Relaxed surfaces of LaPt4Ba (F-43m)

Miller indices refer to the conventional cell with roughly a = 7.9 Å. A slab's termination, or an adsorbate's site, needn't be the most stable one. Unless it was free, the lattice is the bulk crystal's, which may come from another functional.

A (100) slab (8 Ba, 8 La and 32 Pt atoms), relaxed in r2SCAN:
48
Lattice="7.8966 0 0 0 7.8966 0 0 0 31.5932" pbc="T T F"
La 0 0 8.421
Ba 2.599 2.599 8.727
Ba 5.298 5.298 8.727
Pt 5.1 0.726 9.039
Pt 7.171 2.797 9.039
Pt 0.726 5.1 9.039
Pt 2.797 7.171 9.039
Pt 4.951 2.946 10.873
Pt 2.946 4.951 10.873
Pt 6.935 0.961 11.034
Pt 0.961 6.935 11.034
La 3.948 0 11.665
La 0 3.948 11.665
Pt 2.947 2.947 12.791
Pt 4.949 4.949 12.791
Pt 1.008 1.008 12.898
Pt 6.889 6.889 12.898
Ba 5.9 1.996 13.819
Ba 1.996 5.9 13.819
Pt 2.974 1.007 14.813
Pt 1.007 2.974 14.813
Pt 6.889 4.923 14.813
Pt 4.923 6.889 14.813
La 0 0 15.762
La 3.948 3.948 15.831
Pt 4.956 0.974 16.78
Pt 6.922 2.941 16.78
Pt 0.974 4.956 16.78
Pt 2.941 6.922 16.78
Ba 1.952 1.952 17.774
Ba 5.944 5.944 17.774
Pt 4.956 2.941 18.696
Pt 2.941 4.956 18.696
Pt 6.895 1.001 18.802
Pt 1.001 6.895 18.802
La 3.948 0 19.928
La 0 3.948 19.928
Pt 2.987 2.987 20.559
Pt 4.91 4.91 20.559
Pt 1.003 1.003 20.72
Pt 6.894 6.894 20.72
Pt 3.223 1.151 22.554
Pt 1.151 3.223 22.554
Pt 6.745 4.674 22.554
Pt 4.674 6.745 22.554
Ba 6.547 1.349 22.866
Ba 1.349 6.547 22.866
La 3.948 3.948 23.173

A (111) slab (6 Ba, 6 La and 24 Pt atoms), relaxed in r2SCAN with the first 14 atoms held:
36
Lattice="5.5838 0 0 0 9.6713 0 0 0 29.4774" pbc="T T F"
Ba 0 0 12.459
Ba 2.792 4.836 12.459
Pt 2.792 1.612 13.032
Pt 0 6.448 13.032
La 0 3.224 13.599
La 2.792 8.059 13.599
Pt 1.399 0.807 15.307
Pt 4.185 0.807 15.307
Pt 2.792 3.221 15.307
Pt 1.393 5.643 15.307
Pt 4.19 5.643 15.307
Pt 0 8.056 15.307
Ba 0 3.224 17.018
Ba 2.792 8.059 17.018
Ba 2.792 1.733 7.571
Pt 0 2.91 8.524
Pt 2.792 8.304 8.53
La 2.792 5.296 9.013
La 0 9.358 9.038
Pt 0 4.818 10.641
Pt 2.792 0.02 10.834
Pt 1.398 2.422 10.78
Pt 4.186 2.422 10.78
Pt 1.384 7.234 10.753
Pt 4.2 7.234 10.753
Pt 0 0.014 17.578
Pt 2.792 4.831 17.579
La 2.792 1.6 18.172
La 0 6.447 18.791
Pt 1.414 3.917 19.805
Pt 4.17 3.917 19.805
Pt 2.792 6.463 19.798
Pt 1.436 8.941 19.823
Pt 4.147 8.941 19.823
Pt 0 1.603 19.873
Ba 2.792 1.608 21.719

A (331) slab (6 Ba, 6 La and 24 Pt atoms), relaxed in r2SCAN with the first 14 atoms held:
36
Lattice="5.5838 0 0 2.7919 12.1695 0 0 0 26.4411" pbc="T T F"
Pt 5.584 3.841 11.295
La 5.584 8.967 11.523
Pt 2.792 -0.001 12.206
Pt 1.399 6.087 12.202
Pt 4.185 6.087 12.202
Ba 2.792 3.203 12.882
Pt 2.792 8.324 13.106
La 5.584 1.281 13.335
Pt 5.584 4.482 14.017
Pt 4.19 10.57 14.014
Pt 6.977 10.57 14.014
Ba 5.584 7.686 14.694
Pt 2.792 0.638 14.918
La 2.792 5.765 15.146
La 5.584 0.483 8.151
Ba 5.584 6.686 8.432
Pt 5.583 3.415 8.648
Pt 4.181 9.445 8.906
Pt 6.988 9.448 8.906
Pt 5.583 11.701 9.37
La 2.792 4.296 9.632
Pt 2.792 7.528 10.303
Pt 1.413 1.644 10.4
Pt 4.17 1.644 10.399
Ba 2.792 10.926 11.148
Pt 2.791 9.034 15.713
Pt 1.4 2.917 15.805
Pt 4.183 2.919 15.809
Pt 5.585 5.1 16.723
La 5.58 10.43 17.001
Pt 4.171 7.309 17.415
Pt 6.992 7.313 17.414
Pt 2.789 1.269 17.518
Pt 2.789 9.697 18.197
Ba 5.581 0.773 18.262
Ba 2.791 4.478 18.506

A (311) slab (5 Ba, 5 La and 20 Pt atoms), relaxed in r2SCAN with the first 11 atoms held:
30
Lattice="5.5838 0 0 -2.7919 9.2596 0 0 0 26.8123" pbc="T T F"
Pt 2.792 5.889 11.77
La 2.792 0.842 12.662
Pt 1.399 3.789 12.958
Pt 4.185 3.789 12.958
Pt 2.792 8.419 12.962
Ba 0 6.734 13.257
Pt 0 1.68 14.15
La 2.792 5.892 15.043
Pt 0 4.211 15.343
Pt -1.399 8.84 15.339
Pt 1.399 8.84 15.339
Ba 2.793 5.171 7.09
La 2.787 9.1 8.146
Pt 0.001 7.461 8.283
Pt 1.332 2.831 8.363
Pt 4.252 2.83 8.363
Pt 2.791 0.786 9.459
La 0 5.176 9.987
Pt 2.792 3.448 10.584
Pt -1.422 7.98 10.6
Pt 1.418 7.98 10.603
Ba 0 1.758 10.951
Ba 2.792 2.482 15.575
Pt 0.002 6.793 16.551
La 0 1.992 17.639
Pt 1.431 4.709 17.597
Pt 4.154 4.711 17.598
Pt 2.79 0.064 17.654
Ba 2.794 7.474 18.491
Pt 2.792 2.538 18.575

A (221) slab (8 Ba, 8 La and 32 Pt atoms), relaxed in r2SCAN with the first 18 atoms held:
48
Lattice="5.5838 0 0 0 16.7513 0 0 0 25.9992" pbc="T T F"
Ba 0 15.821 11.19
Pt 1.399 6.516 11.519
Pt 4.185 6.516 11.519
La 2.792 13.959 11.848
Pt 2.792 0.464 12.18
Pt 2.792 8.838 12.175
Ba 2.792 3.723 12.506
Pt 1.393 11.169 12.835
Pt 4.19 11.169 12.835
La 0 1.861 13.164
Pt 0 5.118 13.497
Pt 0 13.491 13.492
Ba 0 8.376 13.822
Pt 1.399 15.822 14.151
Pt 4.185 15.822 14.151
La 2.792 6.514 14.481
Pt 2.792 1.393 14.808
Pt 2.792 9.771 14.813
Ba 2.792 10.994 7.912
La 0 0.384 8.084
Pt 0 3.457 8.325
Ba 0 6.758 8.312
Pt 0 11.693 8.51
La 2.792 4.293 9.088
Pt 1.413 14.072 9.082
Pt 4.17 14.072 9.082
Pt 2.792 16.363 9.422
Pt 2.792 7.883 9.582
Pt 1.401 1.859 10.203
Pt 4.182 1.859 10.203
La 0 9.618 10.58
Pt 0 4.214 10.923
Pt 0 12.616 10.971
Ba 2.792 12.925 15.062
Pt 1.411 3.753 15.429
Pt 4.173 3.753 15.429
Pt 0 6.024 16.101
Pt 0 14.641 16.167
La 0 10.951 16.352
Pt 1.418 8.239 16.693
Pt 4.166 8.239 16.693
La 2.792 15.733 16.95
Ba 0 1.369 17.21
Pt 2.792 2.167 17.35
Pt 2.792 10.648 17.363
Pt 1.404 13.047 17.811
Pt 4.179 13.047 17.811
Ba 2.792 5.412 17.986

A (110) slab (5 Ba, 5 La and 20 Pt atoms), relaxed in r2SCAN:
30
Lattice="5.5838 0 0 0 7.8966 0 0 0 29.7541" pbc="T T F"
Ba 0 6.463 8.134
Pt 0 3.236 8.216
La 2.792 3.81 9.287
Pt 1.405 0.991 9.499
Pt 4.179 0.991 9.499
Pt 2.792 6.731 10.48
Pt 0 2.954 10.813
La 0 7.645 11.864
Pt 1.394 4.911 12.03
Pt 4.19 4.911 12.03
Ba 2.792 1.901 12.178
Pt 0 2.936 13.514
Pt 2.792 6.858 13.455
Pt 1.381 0.94 14.877
Pt 4.203 0.94 14.877
La 2.792 3.985 14.877
Ba 0 5.935 14.877
Pt 0 2.936 16.24
Pt 2.792 6.858 16.299
Ba 2.792 1.901 17.576
Pt 1.394 4.911 17.724
Pt 4.19 4.911 17.724
La 0 7.645 17.891
Pt 0 2.954 18.941
Pt 2.792 6.731 19.274
Pt 1.405 0.991 20.255
Pt 4.179 0.991 20.255
La 2.792 3.81 20.467
Pt 0 3.236 21.538
Ba 0 6.463 21.62

A (111) slab (3 Ba, 3 La and 12 Pt atoms), relaxed in r2SCAN with the first 6 atoms held:
18
Lattice="5.5838 0 0 -2.7919 4.8357 0 0 0 28.9042" pbc="T T F"
Pt 2.792 1.612 12.459
La 0 3.224 13.026
Pt 1.399 0.807 14.734
Pt 4.185 0.807 14.734
Pt 2.792 3.221 14.734
Ba 0 3.224 16.445
Pt 0 3.224 8.037
La 0 0 8.424
Pt 2.792 0.005 10.213
Pt 1.4 2.415 10.213
Pt 4.184 2.415 10.213
Ba 0 0 11.891
Pt 0 0 17.018
La 2.792 1.612 17.626
Pt 0 1.626 19.269
Pt -1.384 4.023 19.269
Pt 1.384 4.023 19.269
Ba 2.792 1.612 21.145

A (310) slab (9 Ba, 9 La and 36 Pt atoms), relaxed in r2SCAN with the first 20 atoms held:
54
Lattice="7.8966 0 0 0 12.4857 0 0 0 27.0395" pbc="T T F"
Pt 6.908 4.997 11.646
Pt 2.959 11.235 11.648
Pt 4.937 0.625 12.274
La 3.948 3.746 12.271
Pt 4.937 6.866 12.269
Ba 5.922 9.989 12.271
Pt 6.908 2.495 12.897
Pt 2.959 8.742 12.894
Ba 1.974 1.249 13.52
Pt 0.989 4.371 13.522
La 0 7.491 13.52
Pt 0.989 10.612 13.517
Pt 6.908 0.002 14.143
Pt 2.959 6.24 14.145
Pt 4.937 1.872 14.766
Ba 5.922 4.994 14.768
Pt 4.937 8.117 14.771
La 3.948 11.237 14.768
Pt 2.959 3.748 15.391
Pt 6.908 9.986 15.394
Ba 1.792 11.322 8.174
Ba 5.233 1.904 8.334
Pt 2.876 6.267 8.264
Pt 0.723 2.006 8.747
Pt 1.125 8.22 8.711
La 7.832 4.952 8.757
Pt 6.94 10.062 9.317
Pt 2.948 3.782 9.396
La 4.232 8.5 9.494
Pt 5.048 5.442 9.718
Pt 4.876 11.711 9.803
Pt 2.9 1.207 10.426
Pt 6.93 7.479 10.372
La 7.697 0.224 10.91
Pt 0.961 3.153 11.124
Ba 1.992 6.327 11.107
Pt 1.017 9.431 11.085
Ba 1.992 8.656 15.932
Pt 0.961 11.83 15.916
Pt 1.017 5.552 15.955
La 7.697 2.273 16.129
Pt 2.9 1.29 16.614
Pt 6.93 7.504 16.667
Pt 4.876 3.272 17.236
Pt 5.048 9.541 17.322
La 4.232 6.483 17.545
Pt 2.948 11.201 17.643
Pt 6.94 4.921 17.722
Pt 0.723 0.492 18.292
Pt 1.125 6.763 18.328
La 7.832 10.031 18.283
Ba 5.233 0.593 18.705
Pt 2.876 8.716 18.775
Ba 1.792 3.66 18.865

A (210) slab (6 Ba, 6 La and 24 Pt atoms), relaxed in r2SCAN with the first 14 atoms held:
36
Lattice="7.8966 0 0 -3.9483 8.8287 0 0 0 26.3978" pbc="T T F"
Pt 4.937 0.442 11.435
Pt -0.989 4.858 11.431
La 3.948 3.531 11.874
Pt 6.908 2.205 12.316
Pt -2.959 6.621 12.313
Ba 1.974 0.883 12.757
Pt 0.989 3.974 13.201
Pt 2.959 8.39 13.197
La 0 7.063 13.639
Pt 4.937 1.323 14.078
Pt 2.959 5.736 14.082
Ba -1.974 4.414 14.522
Pt 2.959 3.093 14.963
Pt -2.959 7.505 14.966
Pt 2.85 6.59 8.286
Ba 5.431 2.446 8.357
La -0.162 5.618 8.576
Pt 0.974 8.327 8.916
Pt 2.9 4.004 9.12
Pt 5.001 5.634 9.618
Pt 2.887 1.366 9.801
La -3.838 8.777 9.93
Pt 0.75 3.013 10.376
Pt -1.07 7.543 10.558
Ba 1.973 6.202 11.126
La -0.197 1.556 15.489
Pt 1.02 4.831 15.736
Pt 2.994 0.461 15.835
Pt -0.891 6.624 16.573
Pt 4.873 2.384 16.706
La 3.844 5.602 17.105
Pt -0.97 3.916 17.365
Pt -3.126 8.481 17.436
Ba 1.388 8.56 18.132
Pt 1.237 5.508 18.252
Ba 1.85 2.487 18.404

A (210) slab (6 Ba, 6 La and 24 Pt atoms), relaxed in r2SCAN with the first 15 atoms held:
36
Lattice="7.8966 0 0 -3.9483 8.8287 0 0 0 25.9538" pbc="T T F"
Ba 1.974 6.18 10.991
Pt 4.937 0.442 11.435
Pt -0.989 4.858 11.431
La 3.948 3.531 11.874
Pt 6.908 2.205 12.316
Pt -2.959 6.621 12.313
Ba 1.974 0.883 12.757
Pt 0.989 3.974 13.201
Pt 2.959 8.39 13.197
La 0 7.063 13.639
Pt 4.937 1.323 14.078
Pt 2.959 5.736 14.082
Ba -1.974 4.414 14.522
Pt 2.959 3.093 14.963
Pt -2.959 7.505 14.966
Ba 5.048 2.197 7.57
Pt 0.511 2.613 8.078
Pt 2.825 6.583 8.209
La -0.269 5.267 8.523
Pt 0.96 8.31 8.908
Pt 2.941 3.975 9.014
Pt 4.953 5.647 9.64
La 0.01 0.139 9.663
Pt 2.922 1.336 9.759
Pt -1.105 7.53 10.527
Pt 0.941 3.078 10.645
La -0.24 1.52 15.451
Pt 2.926 0.474 15.832
Pt 1.153 4.906 15.978
Pt -0.902 6.584 16.51
Pt 4.861 2.35 16.717
La 3.912 5.586 16.944
Pt -0.975 3.906 17.3
Pt -3.204 8.406 17.458
Ba 1.264 8.395 17.887
Ba 1.79 2.476 18.237

A (531) slab (8 Ba, 8 La and 32 Pt atoms), relaxed in r2SCAN with the first 19 atoms held:
48
Lattice="9.6713 0 0 -1.6119 9.5361 0 0 0 25.9805" pbc="T T F"
Ba 8.059 7.901 10.903
Pt 2.416 2.859 11.402
Pt 7.252 2.864 11.404
Pt 1.612 7.627 11.407
La 4.836 7.356 11.904
Pt 4.839 4.087 12.07
Ba 4.836 0.817 12.238
Pt 8.059 0.543 12.741
Pt 2.416 5.316 12.739
Pt 7.252 5.311 12.736
La 1.612 0.272 13.239
Pt 0.003 6.54 13.405
Ba 0 3.27 13.573
Pt 3.224 2.996 14.076
Pt 2.416 7.763 14.071
Pt 7.252 7.768 14.074
La 6.448 2.725 14.574
Pt 4.839 8.992 14.74
Ba 4.836 5.722 14.908
Ba 8.177 3.469 7.796
Ba 3.166 6.014 7.956
La 0.424 0.194 8.139
Pt 8.088 6.38 8.386
Pt 1.605 2.89 8.782
Pt 0.731 7.624 8.81
Pt 5.667 7.546 9.037
La 4.678 2.573 9.392
Pt 3.293 8.802 9.538
Pt 7.264 0.579 9.884
Pt 6.304 5.061 9.976
Pt 2.49 0.479 10.092
La 0.264 4.956 10.546
Pt -0.042 1.68 10.696
Pt 8.885 0.66 15.297
Pt 8.094 5.472 15.303
Pt 4.049 0.671 15.428
Pt 1.577 1.924 16.004
La 1.553 5.17 16.298
Pt 8.786 3.088 16.595
Pt 4.007 3.118 16.667
Pt 3.372 7.917 16.715
Pt 6.418 4.285 17.179
La 6.684 7.622 17.17
Pt 4.093 5.62 17.776
Pt -0.817 5.722 17.797
Pt 9.269 0.639 17.891
Ba 0.696 8.782 17.871
Ba 6.228 1.289 18.125
